GeAt2 (P63mc)

This crystal was modelled from SnAt2 (P63mc; itself a constructed crystal) by replacing Sn by Ge.

Method
We optimised the atoms and lattice with plane-wave r2SCAN+rVV10 in VASP, keeping the symmetry. We then ran the hybrid HSE06 (VASP) and the hybrid RS-DDH (VASP) on the result. For comparison we relaxed it with rev-vdW-DF2 (VASP).

Computing times, on virtual CPUs of a shared Intel Xeon server
Method | k-points | One run
r2SCAN+rVV10 (VASP) | 7×7×2 | 4.4 min on 2 CPUs
rev-vdW-DF2 (VASP) | 7×7×2 | 1.8 min on 1 CPU
RS-DDH (VASP) | 4×4×1 | 2.5 min on 2 CPUs
HSE06 (VASP) | 4×4×1 | 2.6 min on 2 CPUs
One run is the wall time to compute the 6-atom cell from scratch, at fixed geometry with those k-points, plus any analysis of its bands, orbitals and charges, which differs between methods. One run of RS-DDH (VASP) leaves out the run for its permittivity.

Spin-orbit coupling splits the 6p bands of At by 2 eV or more, so the gaps, masses and densities of states of a method without it are rough. RS-DDH is a range-separated dielectric-dependent hybrid on PBE, with a quarter of exact exchange within the Thomas-Fermi range and a share 1/ε∞ beyond it. By the cell's electronic permittivity in PBEsol, 1/ε∞ is 9.9%.

Structure
{"space_group": "P63mc (No. 186)", "abc_angstrom": [4.313, 4.313, 14.137], "angles": [90, 90, 120], "sites": [["Ge", "2b", 0.3333, 0.6667, 0.0003], ["At", "2a", 0, 0, 0.1288], ["At", "2b", 0.3333, 0.6667, 0.3718]]}

Ge has 6 At at 3.08 Å.

Properties
Band gap (eV): r2SCAN+rVV10 gives 1.45, HSE06 gives 1.80, rev-vdW-DF2 gives 1.21, RS-DDH gives 1.73
Formation energy (eV/atom): r2SCAN+rVV10 gives −0.428, rev-vdW-DF2 gives −0.423
Volume per atom (Å³): r2SCAN+rVV10 gives 37.96, rev-vdW-DF2 gives 38.06
Harmonic-mean electron mass (m_e): r2SCAN+rVV10 gives 0.185, rev-vdW-DF2 gives 0.169
Harmonic-mean hole mass (m_e): r2SCAN+rVV10 gives 1.07, rev-vdW-DF2 gives 1.15

In r2SCAN+rVV10 the gap is nearly direct; the valence edge is mainly At p and Ge s; the conduction edge is mainly Ge p and At s.